Relaxed surfaces of MnTe2O5 (P42/nbc)

Miller indices refer to the conventional cell with roughly a = 8.8 Å, c = 13.0 Å. A slab's termination, or an adsorbate's site, needn't be the most stable one. Unless it was free, the lattice is the bulk crystal's, which may come from another functional.

A (110) slab with H added as an adsorbate (HMn16O80Te32, net moment 1 μB), relaxed in r2SCAN+U with the first 38 atoms held:
129
Lattice="12.4651 0 0 0 12.9671 0 0 0 28.6024" pbc="T T F"
O 1.743 4.275 6.177
O 7.97 8.7 6.176
O 10.581 0.761 6.394
O 4.332 12.201 6.401
O 11.483 3.438 6.582
O 5.244 9.528 6.583
Te 12.139 1.579 6.706
Te 0.183 4.986 6.699
Te 6.413 7.982 6.699
Te 5.895 11.387 6.704
O 12.06 1.61 8.611
O 0.45 4.927 8.586
O 6.683 8.041 8.585
O 5.829 11.357 8.609
O 2.188 0.622 9.316
Te 9.185 1.518 9.297
Te 3.28 4.966 9.297
O 10.277 5.861 9.316
O 4.045 7.106 9.316
Te 9.512 8.001 9.297
Te 2.953 11.449 9.297
O 8.42 12.345 9.316
O 4.814 1.744 9.514
O 7.651 4.74 9.514
O 1.419 8.227 9.514
O 11.046 11.223 9.514
Mn 0 0 9.935
Mn 6.233 0 9.935
Mn 0 3.242 9.935
O 2.447 3.242 9.935
Mn 6.233 3.242 9.935
O 10.018 3.242 9.935
Mn 0 6.484 9.935
Mn 6.233 6.484 9.935
Mn 0 9.725 9.935
O 3.785 9.725 9.935
Mn 6.233 9.725 9.935
O 8.68 9.725 9.935
O 4.9 4.762 10.239
O 11.133 8.204 10.237
O 7.568 1.722 10.256
O 1.336 11.245 10.254
O 10.224 0.64 10.611
Te 3.273 1.514 10.561
Te 9.195 4.962 10.564
O 2.251 5.842 10.617
O 8.482 7.124 10.616
Te 2.963 8.006 10.564
Te 9.507 11.454 10.561
O 3.992 12.326 10.612
O 0.401 1.723 11.339
O 12.072 4.755 11.335
O 5.832 8.217 11.338
O 6.627 11.24 11.349
O 6.847 5.861 12.138
O 0.624 7.105 12.14
O 5.604 0.624 12.156
O 11.839 12.337 12.154
O 6.224 3.24 12.38
O 0.01 9.717 12.369
Te 11.817 1.474 12.869
Te 0.664 5.005 12.861
Te 6.881 7.974 12.872
Te 5.57 11.495 12.871
Te 5.584 4.956 13.237
Te 0.647 11.427 13.244
Te 6.87 1.529 13.256
Te 11.837 8.014 13.255
O 0.016 3.242 13.675
O 6.218 9.727 13.688
O 0.624 0.612 13.975
O 11.868 5.865 13.982
O 5.618 7.102 13.981
O 6.831 12.355 13.995
O 5.847 1.779 14.801
O 6.615 4.714 14.777
O 0.415 8.252 14.787
O 12.1 11.168 14.791
O 10.217 7.102 15.535
O 8.464 0.6 15.582
Te 2.996 1.523 15.626
Te 9.475 4.987 15.595
O 4.002 5.87 15.568
Te 9.208 11.464 15.643
O 2.237 12.345 15.556
Te 3.268 7.988 15.661
O 11.08 1.696 15.839
Mn 12.461 3.248 15.862
O 1.391 4.781 15.927
O 7.637 8.203 15.885
Mn 6.238 9.722 15.885
O 4.845 11.254 15.954
Mn 0.035 0.027 16.096
O 8.656 3.209 16.136
Mn 6.254 6.493 16.109
Mn 12.441 6.473 16.126
Mn 6.252 -0.001 16.152
O 3.815 3.266 16.219
O 10.042 9.726 16.25
Mn 6.264 3.26 16.323
O 2.43 9.742 16.27
Mn 0.087 9.703 16.373
O 1.382 1.786 16.55
O 11.074 4.705 16.549
O 4.878 8.244 16.599
O 7.598 11.196 16.573
O 4.032 0.606 16.922
Te 9.492 1.536 16.872
Te 3.003 4.974 16.903
O 8.4 5.849 16.886
O 2.212 7.088 16.947
Te 9.249 8.012 16.89
Te 3.228 11.478 16.907
O 10.269 12.364 16.936
O 6.661 1.57 17.542
O 11.959 7.997 17.504
O 0.419 11.467 17.509
O 5.783 4.962 17.551
Te 11.966 11.693 19.17
Te 6.687 1.619 19.449
O 7.409 3.455 19.397
Te 6.26 5.029 19.4
Te 12.124 7.976 19.438
O 0.465 9.675 19.567
O 8.233 0.758 19.718
O 10.391 8.291 19.816
O 4.779 4.293 20.093
O 0.984 12.072 20.356
H 1.338 11.199 20.589
